Relaxed structures: P21/c SrBiO3(011) on Cm InGa3N4(010) [wurtzite (11-20)]

1 cell of SrBiO3(011) on 1 of InGa3N4(010), with [100] along [001]; the film is strained by +2.0% and −4.4% in the plane and +1.5% along its normal. The learned potential PET-MAD placed the film on the substrate, for up to three pairs of terminations. DFT then relaxed up to 6 Å on each side of the interface, with the rest of the substrate held and the rest of the film rigid, and the same atoms of each slab alone.

The interface (20 Bi, 42 Ga, 14 In, 56 N, 60 O and 20 Sr atoms), relaxed in r2SCAN+rVV10:
212
Lattice="5.6767 0 0 0.0513 10.6655 0 0 0 61.44" pbc="T T F"
N 0.993 0.773 6.846
In 2.765 5.261 6.999
N 0.87 6.091 7.004
N 2.895 3.227 7.059
N 2.797 8.745 7.188
Ga 1.182 2.551 7.301
Ga 2.637 10.587 7.27
Ga 1.158 7.874 7.351
In 5.63 0.019 8.521
N 3.924 6.105 8.549
Ga 3.817 2.658 8.638
N 0.016 3.348 8.65
Ga 5.699 5.362 8.588
N 3.65 0.702 8.663
Ga 3.828 8.039 8.658
N 5.69 8.57 8.716
N 1.018 0.766 10.23
In 2.882 5.346 10.248
Ga 2.792 0.013 10.304
Ga 0.97 2.702 10.317
N 2.871 3.216 10.294
N 0.857 5.998 10.271
Ga 0.977 7.957 10.327
N 2.851 8.668 10.311
In 0.002 0 11.909
N 3.672 0.67 11.909
Ga 3.78 2.625 11.909
N 5.662 3.346 11.909
Ga 5.674 5.354 11.909
N 3.914 6.117 11.909
Ga 3.816 8.043 11.909
N 0.043 8.541 11.909
Ga 2.81 0.021 13.541
N 1.05 0.784 13.541
Ga 0.952 2.711 13.541
N 2.856 3.208 13.541
In 2.866 5.333 13.541
N 0.859 6.002 13.541
Ga 0.968 7.957 13.541
N 2.85 8.679 13.541
In 0.002 0 15.173
N 3.672 0.67 15.173
Ga 3.78 2.625 15.173
N 5.662 3.346 15.173
Ga 5.674 5.354 15.173
N 3.914 6.117 15.173
Ga 3.816 8.043 15.173
N 0.043 8.541 15.173
Ga 2.81 0.021 16.805
N 1.05 0.784 16.805
Ga 0.952 2.711 16.805
N 2.856 3.208 16.805
In 2.866 5.333 16.805
N 0.859 6.002 16.805
Ga 0.968 7.957 16.805
N 2.85 8.679 16.805
In 0.002 0 18.436
N 3.672 0.67 18.436
Ga 3.78 2.625 18.436
N 5.662 3.346 18.436
Ga 5.674 5.354 18.436
N 3.914 6.117 18.436
Ga 3.816 8.043 18.436
N 0.043 8.541 18.436
Ga 2.81 0.021 20.068
N 1.05 0.784 20.068
Ga 0.952 2.711 20.068
N 2.856 3.208 20.068
In 2.866 5.333 20.068
N 0.859 6.002 20.068
Ga 0.968 7.957 20.068
N 2.85 8.679 20.068
In 0.002 0 21.7
N 3.672 0.67 21.7
Ga 3.78 2.625 21.7
N 5.662 3.346 21.7
Ga 5.674 5.354 21.7
N 3.914 6.117 21.7
Ga 3.816 8.043 21.7
N 0.043 8.541 21.7
Ga 2.81 0.021 23.332
N 1.05 0.784 23.332
Ga 0.952 2.711 23.332
N 2.856 3.208 23.332
In 2.866 5.333 23.332
N 0.859 6.002 23.332
Ga 0.968 7.957 23.332
N 2.85 8.679 23.332
Ga 3.78 2.627 24.915
N 5.659 3.322 24.924
Ga 5.676 5.337 24.935
Ga 3.859 8.032 24.895
N 0.068 8.58 24.929
In 0.007 0.047 25.039
N 3.643 0.671 24.995
N 3.907 6.101 25.006
N 2.801 3.233 26.518
N 0.91 6.052 26.49
Ga 1.064 8 26.506
Ga 0.944 2.667 26.589
N 2.937 8.702 26.566
Ga 2.8 0.055 26.696
In 2.882 5.341 26.736
N 0.992 0.732 26.79
Ga 4.164 7.898 27.833
Ga 3.955 2.538 27.869
N 5.588 3.375 28.033
Ga 5.692 5.261 28.013
N 0.19 8.594 28.15
N 3.598 0.768 28.317
N 3.983 6.131 28.349
In 5.58 0.024 28.538
O 1.03 5.695 29.508
Bi 1.759 7.651 29.803
O 0.237 0.274 30.609
Sr 2.548 1.085 30.932
Sr 4.728 5.769 30.851
O 3.266 9.33 31.138
O 3.57 3.488 31.293
O 0.337 7.971 31.344
O 2.563 6.366 31.596
Bi 5.036 9.709 32.09
Bi 2.097 4.454 32.317
O 0.232 5.064 32.876
O 1.535 2.512 33.029
O 3.914 0.604 33.129
Sr 2.14 8.059 33.247
O 0.908 10.149 33.461
Sr 4.836 2.864 33.693
O 4.506 8.258 33.662
O 3.156 4.932 34.003
Bi 2.117 0.942 34.589
Bi 4.999 6.28 34.704
O 1.14 7.442 35.441
Sr 5.124 9.598 35.643
O 5.551 4.243 35.784
O 0.328 1.296 36.028
O 3.282 2.403 35.992
Sr 2.257 4.691 36.236
O 2.733 9.879 36.204
O 3.878 7.056 36.501
Bi 4.984 2.736 37.192
Bi 2.172 8.069 37.191
O 0.465 9.083 37.883
Sr 2.035 0.78 38.152
O 1.608 6.265 38.184
O 3.96 4.182 38.346
O 1.015 3.072 38.381
O 4.416 1.24 38.605
Sr 4.896 6.541 38.74
O 3.204 8.697 38.941
Bi 2.154 4.562 39.71
Bi 5.02 9.893 39.711
O 1.106 0.43 40.476
Sr 5.091 2.586 40.678
O 5.568 7.897 40.819
O 3.3 6.057 41.027
O 0.346 4.95 41.062
O 2.699 2.868 41.239
Sr 2.274 8.344 41.271
O 3.844 0.044 41.536
Bi 2.138 1.058 42.226
Bi 5.001 6.39 42.226
O 0.431 2.072 42.918
Sr 2.053 4.434 43.187
O 1.626 9.919 43.218
O 1.033 6.726 43.416
O 3.978 7.836 43.38
O 4.433 4.893 43.64
Sr 4.914 10.195 43.775
O 3.171 1.685 43.976
Bi 4.986 2.881 44.746
Bi 2.172 8.216 44.745
O 1.124 4.084 45.511
Sr 5.108 6.24 45.712
O 5.535 0.885 45.853
O 0.363 8.603 46.097
O 3.317 9.711 46.062
Sr 2.24 1.333 46.306
O 2.716 6.521 46.274
O 3.862 3.698 46.571
Bi 2.155 4.712 47.261
Bi 5.019 10.044 47.261
O 0.449 5.725 47.953
Sr 2.07 8.087 48.221
O 1.592 2.907 48.253
O 3.944 0.825 48.415
O 1.05 10.38 48.451
O 4.451 8.547 48.675
Sr 4.88 3.183 48.81
O 3.188 5.339 49.011
Bi 2.129 1.235 49.719
Bi 4.981 6.498 49.791
O 1.096 7.908 50.582
Sr 5.172 9.942 50.702
O 5.505 4.597 50.858
O 0.296 1.632 51.038
O 3.283 2.633 51.113
O 2.809 10.179 51.349
Sr 2.192 4.959 51.599
O 3.844 7.233 51.633
Bi 4.981 3.062 52.3
Bi 2.221 8.404 52.285
Sr 2.079 1.349 53.042
O 0.718 9.818 53.066
O 1.008 3.452 53.283
O 3.823 4.348 53.346
O 1.484 6.826 53.316
O 4.415 1.261 53.673
Sr 4.817 6.437 53.72
O 3.602 8.829 54.011
Bi 5.041 10.185 54.595

The strained slab of P21/c SrBiO3(011) alone (20 Bi, 60 O and 20 Sr atoms), relaxed in r2SCAN+rVV10:
100
Lattice="5.6767 0 0 0.0513 10.6655 0 0 0 38.4" pbc="T T F"
Bi 2.105 8.058 6.872
O 1.161 3.772 7.499
O 0.066 0.251 7.619
Sr 5.101 5.483 7.699
O 2.806 6.428 7.962
O 0.378 7.961 8.015
Sr 2.232 1.306 8.06
O 3.055 9.44 8.067
O 3.898 3.534 8.508
Bi 5.044 9.736 9.044
Bi 2.167 4.4 9.139
O 0.517 5.49 9.862
O 3.912 0.582 10.084
Sr 2.082 7.778 10.15
O 1.617 2.592 10.152
O 4.469 8.261 10.446
O 0.965 10.026 10.427
Sr 4.891 2.837 10.647
O 3.158 5.192 10.831
Bi 2.142 0.873 11.57
Bi 5.018 6.242 11.642
O 1.143 7.448 12.379
Sr 5.128 9.604 12.58
O 5.554 4.249 12.721
O 3.286 2.409 12.93
O 0.332 1.302 12.965
O 2.736 9.885 13.142
Sr 2.26 4.697 13.174
O 3.882 7.062 13.439
Bi 4.987 2.742 14.129
Bi 2.175 8.075 14.129
O 0.469 9.089 14.821
Sr 2.039 0.786 15.089
O 1.612 6.271 15.121
O 1.019 3.078 15.319
O 3.964 4.188 15.283
O 4.419 1.246 15.543
Sr 4.9 6.547 15.678
O 3.208 8.703 15.879
Bi 2.158 4.569 16.648
Bi 5.024 9.899 16.649
O 1.11 0.437 17.414
Sr 5.094 2.592 17.615
O 5.572 7.903 17.756
O 0.35 4.956 18
O 3.304 6.063 17.964
O 2.703 2.874 18.177
Sr 2.278 8.35 18.208
O 3.848 0.05 18.474
Bi 2.142 1.064 19.164
Bi 5.005 6.396 19.164
O 0.435 2.078 19.855
Sr 2.056 4.44 20.124
O 1.629 9.925 20.156
O 3.982 7.842 20.318
O 1.036 6.732 20.354
O 4.437 4.899 20.578
Sr 4.918 10.201 20.713
O 3.174 1.691 20.914
Bi 4.99 2.888 21.684
Bi 2.176 8.222 21.683
O 1.127 4.09 22.449
Sr 5.112 6.246 22.65
O 5.538 0.891 22.791
O 0.367 8.609 23.035
O 3.321 9.717 22.999
Sr 2.244 1.339 23.243
O 2.72 6.527 23.211
O 3.865 3.704 23.509
Bi 2.159 4.718 24.199
Bi 5.022 10.05 24.199
O 0.453 5.731 24.89
O 1.596 2.913 25.191
Sr 2.074 8.093 25.159
O 3.948 0.831 25.353
O 1.054 10.386 25.389
O 4.455 8.553 25.613
Sr 4.884 3.189 25.748
O 3.192 5.345 25.949
Bi 2.133 1.241 26.656
Bi 4.984 6.505 26.729
O 1.1 7.914 27.52
Sr 5.176 9.948 27.64
O 5.509 4.603 27.796
O 0.3 1.638 27.976
O 3.286 2.639 28.051
O 2.813 10.185 28.287
Sr 2.195 4.965 28.537
O 3.848 7.239 28.57
Bi 4.985 3.068 29.238
Bi 2.225 8.41 29.222
Sr 2.082 1.355 29.98
O 0.722 9.824 30.003
O 1.012 3.458 30.22
O 3.827 4.354 30.284
O 1.488 6.832 30.254
O 4.418 1.267 30.611
Sr 4.821 6.443 30.657
O 3.605 8.835 30.948
Bi 5.045 10.191 31.533
